Relaxed structures: I4/mmm CsAuCl3(001) on Pm-3m KHgF3(100)

2 cells of CsAuCl3(001) on 5 of KHgF3(100), with [1-10] along [012]; the film is strained by −2.7% and −2.7% in the plane and +1.0% along its normal. The learned potential PET-MAD placed the film on the substrate, for up to three pairs of terminations. DFT then relaxed up to 6 Å on each side of the interface, with the rest of the substrate held and the rest of the film rigid, and the same atoms of each slab alone.

The interface (20 Au, 60 Cl, 20 Cs, 75 F, 25 Hg and 25 K atoms), relaxed in r2SCAN+rVV10:
225
Lattice="4.5102 9.0205 0 -9.0205 4.5102 0 0 0 64" pbc="T T F"
F -2.383 2.967 7.729
F -6.893 7.477 7.729
F -2.383 7.477 7.729
F 2.127 7.477 7.729
F -2.383 11.987 7.729
K -4.629 4.198 8.089
K -0.119 4.198 8.089
K -4.629 8.708 8.089
K -0.119 8.708 8.089
K -4.629 13.218 8.089
F -0.188 1.912 9.484
F -4.698 6.422 9.484
F -0.188 6.422 9.484
F -4.698 10.932 9.484
F -0.188 10.932 9.484
Hg -2.447 2.162 9.803
Hg -6.958 6.672 9.803
Hg -2.447 6.672 9.803
Hg 2.063 6.672 9.803
Hg -2.447 11.182 9.803
F -7.265 4.448 10.33
F -2.755 4.448 10.33
F 1.755 4.448 10.33
F -2.755 8.958 10.33
F 1.755 8.958 10.33
F -1.782 2.24 11.974
F -6.292 6.75 11.974
F -1.782 6.75 11.974
F 2.728 6.75 11.974
F -1.782 11.26 11.974
K -4.793 4.516 12.134
K -0.283 4.516 12.134
K -4.793 9.026 12.134
K -0.283 9.026 12.134
K 4.227 9.026 12.134
F -4.51 2.255 14.202
Hg -2.255 2.255 14.202
F 0 2.255 14.202
F -6.765 4.51 14.202
F -2.255 4.51 14.202
F 2.255 4.51 14.202
Hg -6.765 6.765 14.202
F -4.51 6.765 14.202
Hg -2.255 6.765 14.202
F 0 6.765 14.202
Hg 2.255 6.765 14.202
F -2.255 9.021 14.202
F 2.255 9.021 14.202
F -4.51 11.276 14.202
Hg -2.255 11.276 14.202
K 0 0 16.457
F -2.255 2.255 16.457
K -4.51 4.51 16.457
K 0 4.51 16.457
F -6.765 6.765 16.457
F -2.255 6.765 16.457
F 2.255 6.765 16.457
K -4.51 9.021 16.457
K 0 9.021 16.457
F -2.255 11.276 16.457
F -4.51 2.255 18.712
Hg -2.255 2.255 18.712
F 0 2.255 18.712
F -6.765 4.51 18.712
F -2.255 4.51 18.712
F 2.255 4.51 18.712
Hg -6.765 6.765 18.712
F -4.51 6.765 18.712
Hg -2.255 6.765 18.712
F 0 6.765 18.712
Hg 2.255 6.765 18.712
F -2.255 9.021 18.712
F 2.255 9.021 18.712
F -4.51 11.276 18.712
Hg -2.255 11.276 18.712
K 0 0 20.967
F -2.255 2.255 20.967
K -4.51 4.51 20.967
K 0 4.51 20.967
F -6.765 6.765 20.967
F -2.255 6.765 20.967
F 2.255 6.765 20.967
K -4.51 9.021 20.967
K 0 9.021 20.967
F -2.255 11.276 20.967
F -4.51 2.255 23.222
Hg -2.255 2.255 23.222
F 0 2.255 23.222
F -6.765 4.51 23.222
F -2.255 4.51 23.222
F 2.255 4.51 23.222
Hg -6.765 6.765 23.222
F -4.51 6.765 23.222
Hg -2.255 6.765 23.222
F 0 6.765 23.222
Hg 2.255 6.765 23.222
F -2.255 9.021 23.222
F 2.255 9.021 23.222
F -4.51 11.276 23.222
Hg -2.255 11.276 23.222
K -4.215 13.021 25.269
K 0.384 5.153 25.429
F -2.17 10.941 25.42
F -2.871 2.459 25.465
F 2.69 6.575 25.461
F -2.292 6.809 25.485
K -4.138 9.127 25.467
F 1.026 2.572 25.622
K -4.184 4.697 25.625
K 0.011 9.342 25.564
Hg -1.016 2.335 26.567
F -6.63 4.674 26.773
F 2.738 9.238 26.766
F -4.693 7.073 27.044
F 0.194 7.164 27.135
F -1.579 4.495 27.173
F -4.132 11.196 27.413
Hg -6.699 6.848 27.597
F 2.271 4.784 27.652
Hg 2.393 7.05 27.687
F -2.207 8.916 27.704
Hg -2.108 11.468 27.719
Hg -1.979 6.718 27.757
F -4.611 2.558 27.944
F 0.35 2.24 28.383
Cl -3.518 5.74 29.551
Cl 3.465 8.207 29.634
Cs -4.505 9.125 29.565
Cs -2.366 2.441 29.672
Cl 2.096 5.611 31.913
Au -3.431 5.8 31.932
Cl -5.891 6.949 31.935
Cl -4.683 3.394 32.039
Au 1.048 3.512 31.951
Cl -1.026 4.594 32.03
Au 3.296 8.014 31.986
Cl -2.204 8.188 31.984
Cl 0.902 9.245 32.039
Au -1.19 10.302 31.977
Cl -3.289 11.345 31.987
Cl -0.009 1.426 32.096
Cl -3.462 5.798 34.276
Cl 3.287 7.984 34.322
Cs -2.336 2.399 34.738
Cs -6.848 4.651 34.697
Cs -0.078 6.9 34.694
Cs -4.591 9.148 34.695
Cl 1.049 3.523 35.091
Cl -1.206 10.289 35.091
Cl -0.142 1.096 37.417
Au 1.049 3.522 37.424
Cl -4.526 3.692 37.423
Cl -1.375 4.715 37.429
Au -3.462 5.777 37.424
Cl 2.24 5.947 37.423
Cl -5.548 6.84 37.427
Cl -2.397 7.861 37.417
Au 3.304 8.032 37.424
Cl 1.217 9.095 37.427
Au -1.206 10.288 37.424
Cl -3.63 11.48 37.429
Cl 1.049 3.523 39.758
Cl -1.207 10.289 39.758
Cs -2.333 2.394 40.144
Cs -6.845 4.651 40.146
Cs -0.08 6.906 40.146
Cs -4.588 9.16 40.144
Cl -3.461 5.778 40.534
Cl 3.304 8.033 40.534
Cl -0.016 1.437 42.865
Cl -4.652 3.351 42.859
Au 1.048 3.521 42.867
Cl -1.038 4.585 42.87
Cl 2.113 5.606 42.859
Au -3.461 5.777 42.867
Cl -5.885 6.97 42.872
Au 3.304 8.033 42.867
Cl -2.271 8.202 42.865
Cl 0.88 9.225 42.872
Au -1.207 10.287 42.867
Cl -3.293 11.35 42.87
Cl -3.462 5.778 45.2
Cl 3.304 8.034 45.2
Cs -2.335 2.396 45.589
Cs -6.843 4.65 45.587
Cs -0.078 6.905 45.587
Cs -4.59 9.161 45.589
Cl 1.049 3.523 45.976
Cl -1.206 10.289 45.976
Cl -0.142 1.096 48.302
Au 1.049 3.522 48.309
Cl -4.526 3.692 48.308
Cl -1.375 4.715 48.314
Au -3.462 5.777 48.309
Cl 2.24 5.947 48.308
Cl -5.548 6.84 48.312
Cl -2.397 7.861 48.302
Au 3.304 8.032 48.309
Cl 1.217 9.095 48.312
Au -1.206 10.288 48.309
Cl -3.63 11.48 48.314
Cl 1.049 3.523 50.643
Cl -1.207 10.289 50.643
Cs -2.332 2.392 51.001
Cs -6.845 4.649 51.043
Cs -0.08 6.904 51.043
Cs -4.587 9.158 51.001
Cl -3.457 5.776 51.514
Cl 3.309 8.031 51.514
Cl -0.006 1.431 53.727
Cl -4.668 3.357 53.711
Au 1.047 3.52 53.737
Cl -1.038 4.582 53.737
Cl 2.098 5.612 53.711
Cl -5.885 6.974 53.721
Cl -2.261 8.196 53.727
Cl 0.881 9.229 53.721
Au -1.208 10.285 53.737
Cl -3.293 11.347 53.737
Au -3.461 5.777 53.856
Au 3.305 8.032 53.856
Cs -2.342 2.398 56.047
Cs -4.597 9.163 56.047
Cl -3.471 5.779 56.189
Cl 3.294 8.034 56.189

The strained slab of I4/mmm CsAuCl3(001) alone (20 Au, 60 Cl and 20 Cs atoms), relaxed in r2SCAN+rVV10:
100
Lattice="4.5102 9.0205 0 -9.0205 4.5102 0 0 0 40.32" pbc="T T F"
Cl -3.524 5.761 6.84
Cl 3.246 8.013 6.838
Cs -2.413 2.369 6.989
Cs -4.665 9.136 6.993
Au -3.485 5.77 9.187
Au 3.281 8.026 9.186
Cl -0.015 1.419 9.261
Cl -4.695 3.359 9.326
Au 1.027 3.516 9.294
Cl -1.063 4.573 9.259
Cl 2.07 5.614 9.33
Cl -5.901 6.97 9.331
Cl -2.271 8.183 9.267
Cl 0.863 9.223 9.325
Au -1.229 10.281 9.295
Cl -3.319 11.339 9.265
Cl -3.458 5.776 11.539
Cl 3.305 8.036 11.539
Cs -2.343 2.391 12.019
Cs -6.858 4.645 11.979
Cs -0.092 6.901 11.978
Cs -4.598 9.157 12.021
Cl 1.034 3.52 12.384
Cl -1.221 10.286 12.384
Cl -0.156 1.093 14.71
Au 1.034 3.519 14.717
Cl -4.54 3.689 14.716
Cl -1.389 4.712 14.722
Au -3.476 5.774 14.717
Cl 2.225 5.944 14.716
Cl -5.563 6.837 14.72
Cl -2.411 7.859 14.71
Au 3.289 8.029 14.717
Cl 1.203 9.092 14.72
Au -1.221 10.285 14.717
Cl -3.644 11.477 14.722
Cl 1.034 3.52 17.051
Cl -1.221 10.286 17.051
Cs -2.348 2.392 17.437
Cs -6.86 4.648 17.439
Cs -0.094 6.903 17.439
Cs -4.603 9.157 17.437
Cl -3.476 5.775 17.827
Cl 3.29 8.031 17.827
Cl -0.03 1.434 20.159
Cl -4.666 3.348 20.153
Au 1.034 3.519 20.16
Cl -1.052 4.582 20.163
Cl 2.099 5.603 20.153
Au -3.476 5.775 20.16
Cl -5.899 6.967 20.165
Au 3.29 8.03 20.16
Cl -2.285 8.2 20.159
Cl 0.866 9.222 20.165
Au -1.221 10.284 20.16
Cl -3.308 11.347 20.163
Cl -3.476 5.776 22.494
Cl 3.289 8.031 22.494
Cs -2.349 2.393 22.882
Cs -6.858 4.647 22.88
Cs -0.092 6.902 22.88
Cs -4.605 9.158 22.882
Cl 1.034 3.52 23.269
Cl -1.221 10.286 23.269
Cl -0.156 1.093 25.595
Au 1.034 3.519 25.603
Cl -4.54 3.689 25.601
Cl -1.389 4.712 25.607
Au -3.476 5.774 25.602
Cl 2.225 5.944 25.601
Cl -5.563 6.837 25.605
Cl -2.411 7.859 25.595
Au 3.289 8.029 25.602
Cl 1.203 9.092 25.605
Au -1.221 10.285 25.603
Cl -3.644 11.477 25.607
Cl 1.034 3.52 27.936
Cl -1.221 10.286 27.936
Cs -2.346 2.389 28.294
Cs -6.86 4.646 28.336
Cs -0.094 6.901 28.336
Cs -4.601 9.155 28.294
Cl -3.471 5.773 28.808
Cl 3.294 8.028 28.808
Cl -0.02 1.428 31.02
Cl -4.682 3.354 31.004
Au 1.033 3.517 31.03
Cl -1.053 4.579 31.03
Cl 2.083 5.609 31.004
Cl -5.899 6.972 31.014
Cl -2.275 8.193 31.02
Cl 0.866 9.227 31.014
Au -1.222 10.282 31.03
Cl -3.308 11.344 31.03
Au -3.475 5.774 31.149
Au 3.29 8.029 31.149
Cs -2.356 2.395 33.34
Cs -4.612 9.16 33.34
Cl -3.486 5.776 33.482
Cl 3.28 8.031 33.482

The interface (20 Au, 60 Cl, 20 Cs, 75 F, 25 Hg and 25 K atoms), relaxed in r2SCAN+rVV10:
225
Lattice="4.5102 9.0205 0 -9.0205 4.5102 0 0 0 64" pbc="T T F"
Hg -2.267 2.246 7.707
Hg -6.777 6.756 7.707
Hg -2.267 6.756 7.707
Hg 2.244 6.756 7.707
Hg -2.267 11.267 7.707
F -0.011 2.241 7.838
F -6.78 4.5 7.814
F -2.27 4.5 7.814
F 2.241 4.499 7.814
F -4.521 6.751 7.838
F -0.011 6.751 7.838
F -2.27 9.01 7.814
F 2.241 9.01 7.814
F -4.521 11.262 7.838
F -0.011 11.262 7.838
K -4.516 4.496 9.86
K -0.006 4.496 9.86
K -4.516 9.007 9.86
K -0.006 9.007 9.86
K 4.504 9.007 9.86
F -2.257 2.251 9.986
F -6.768 6.761 9.986
F -2.257 6.761 9.986
F 2.253 6.761 9.986
F -2.257 11.271 9.986
F -4.51 2.255 12.23
Hg -2.255 2.255 12.23
F 0 2.255 12.23
F -6.765 4.51 12.23
F -2.255 4.51 12.23
F 2.255 4.51 12.23
Hg -6.765 6.765 12.23
F -4.51 6.765 12.23
Hg -2.255 6.765 12.23
F 0 6.765 12.23
Hg 2.255 6.765 12.23
F -2.255 9.021 12.23
F 2.255 9.021 12.23
F -4.51 11.276 12.23
Hg -2.255 11.276 12.23
K 0 0 14.485
F -2.255 2.255 14.485
K -4.51 4.51 14.485
K 0 4.51 14.485
F -6.765 6.765 14.485
F -2.255 6.765 14.485
F 2.255 6.765 14.485
K -4.51 9.021 14.485
K 0 9.021 14.485
F -2.255 11.276 14.485
F -4.51 2.255 16.74
Hg -2.255 2.255 16.74
F 0 2.255 16.74
F -6.765 4.51 16.74
F -2.255 4.51 16.74
F 2.255 4.51 16.74
Hg -6.765 6.765 16.74
F -4.51 6.765 16.74
Hg -2.255 6.765 16.74
F 0 6.765 16.74
Hg 2.255 6.765 16.74
F -2.255 9.021 16.74
F 2.255 9.021 16.74
F -4.51 11.276 16.74
Hg -2.255 11.276 16.74
K 0 0 18.995
F -2.255 2.255 18.995
K -4.51 4.51 18.995
K 0 4.51 18.995
F -6.765 6.765 18.995
F -2.255 6.765 18.995
F 2.255 6.765 18.995
K -4.51 9.021 18.995
K 0 9.021 18.995
F -2.255 11.276 18.995
F -4.51 2.255 21.251
Hg -2.255 2.255 21.251
F 0 2.255 21.251
F -6.765 4.51 21.251
F -2.255 4.51 21.251
F 2.255 4.51 21.251
Hg -6.765 6.765 21.251
F -4.51 6.765 21.251
Hg -2.255 6.765 21.251
F 0 6.765 21.251
Hg 2.255 6.765 21.251
F -2.255 9.021 21.251
F 2.255 9.021 21.251
F -4.51 11.276 21.251
Hg -2.255 11.276 21.251
K -4.726 4.557 23.237
K -4.558 8.82 23.215
K -4.489 13.483 23.182
K -0.216 4.386 23.252
F -2.901 6.542 23.378
K 0.532 9.111 23.432
F -1.873 1.941 23.506
F -6.879 6.203 23.503
F 2.414 7.263 23.502
F -2.339 11.903 23.471
F 2.083 4.47 24.358
F -1.578 9.044 24.962
F -4.462 2.7 25.239
F -4.292 10.429 25.197
F -2.06 4.521 25.258
Hg -2.152 6.869 25.365
Hg -6.893 7.001 25.641
F -4.58 7.034 25.627
Hg -2.233 11.34 25.595
Hg -2.279 2.22 25.75
Hg 2.481 6.364 25.655
F 0.194 6.57 25.682
F 2.209 8.986 25.983
F -6.86 4.671 26.219
F -0.043 2.245 26.323
K -4.311 4.841 26.952
F -6.888 8.664 27.166
K -0.142 8.773 27.151
K -0.51 4.635 27.406
K -4.089 8.935 27.401
F -2.155 6.902 27.531
F -1.962 10.63 27.643
F -5.557 11.174 27.606
K 4.37 9.04 27.731
F -2.606 3.074 27.811
Cl -5.735 6.143 29.562
Cl 1.381 8.476 29.727
Cs -4.625 2.661 29.794
Cs 2.31 5.144 29.823
Au -5.678 6.148 31.928
Cl 0.928 2.858 32.052
Cl -6.859 3.727 32.148
Au -1.162 3.924 32.066
Cl -3.259 4.963 32.057
Cl -0.134 6.031 32.051
Au 1.173 8.418 32.07
Cl -4.405 8.536 32.064
Cl -1.284 9.552 32.13
Au -3.365 10.635 32.124
Cl -2.185 1.825 32.162
Cl 3.58 7.211 32.205
Cl -5.665 6.167 34.288
Cl 1.093 8.386 34.408
Cs -0.01 0.529 34.79
Cs -4.527 2.777 34.812
Cs 2.234 5.01 34.794
Cs -2.288 7.262 34.77
Cl -1.145 3.896 35.187
Cl -3.4 10.661 35.187
Cl -2.336 1.469 37.512
Cl 1.278 2.702 37.523
Au -1.145 3.895 37.52
Cl -6.72 4.065 37.518
Cl -3.569 5.087 37.525
Au -5.656 6.149 37.52
Cl 0.045 6.32 37.518
Cl 3.196 7.343 37.525
Cl -4.591 8.234 37.512
Au 1.11 8.404 37.52
Cl -0.977 9.467 37.523
Au -3.4 10.66 37.52
Cl -1.146 3.896 39.853
Cl -3.401 10.661 39.853
Cs -0.019 0.513 40.242
Cs -4.527 2.767 40.24
Cs 2.238 5.022 40.24
Cs -2.274 7.278 40.242
Cl -5.655 6.151 40.629
Cl 1.11 8.406 40.629
Cl -2.21 1.81 42.961
Cl 0.941 2.832 42.967
Cl -6.846 3.724 42.955
Au -1.146 3.894 42.962
Cl -3.232 4.957 42.965
Cl -0.081 5.979 42.955
Au -5.655 6.15 42.962
Cl 3.533 7.212 42.965
Au 1.11 8.405 42.962
Cl -4.465 8.575 42.961
Cl -1.314 9.598 42.967
Au -3.401 10.659 42.962
Cl -5.656 6.151 45.296
Cl 1.11 8.406 45.296
Cs -0.017 0.512 45.682
Cs -4.529 2.768 45.684
Cs 2.236 5.023 45.684
Cs -2.272 7.277 45.682
Cl -1.145 3.896 46.072
Cl -3.4 10.661 46.072
Cl -2.336 1.469 48.398
Cl 1.278 2.702 48.408
Au -1.145 3.895 48.405
Cl -6.72 4.065 48.404
Cl -3.569 5.087 48.41
Au -5.656 6.149 48.405
Cl 0.045 6.32 48.404
Cl 3.196 7.343 48.41
Cl -4.591 8.234 48.398
Au 1.11 8.404 48.405
Cl -0.977 9.467 48.408
Au -3.4 10.66 48.405
Cl -1.146 3.896 50.739
Cl -3.401 10.661 50.739
Cs -0.019 0.511 51.139
Cs -4.526 2.765 51.097
Cs 2.24 5.02 51.097
Cs -2.274 7.276 51.139
Cl -5.651 6.149 51.61
Cl 1.115 8.404 51.61
Cl -2.2 1.803 53.822
Cl 0.942 2.837 53.817
Cl -6.862 3.729 53.806
Au -1.147 3.892 53.832
Cl -3.232 4.955 53.833
Cl -0.096 5.984 53.806
Cl 3.533 7.21 53.833
Cl -4.455 8.569 53.822
Cl -1.313 9.602 53.817
Au -3.402 10.658 53.832
Au -5.655 6.149 53.952
Au 1.111 8.405 53.952
Cs -4.536 2.77 56.142
Cs 2.229 5.025 56.142
Cl -5.665 6.152 56.285
Cl 1.1 8.407 56.285
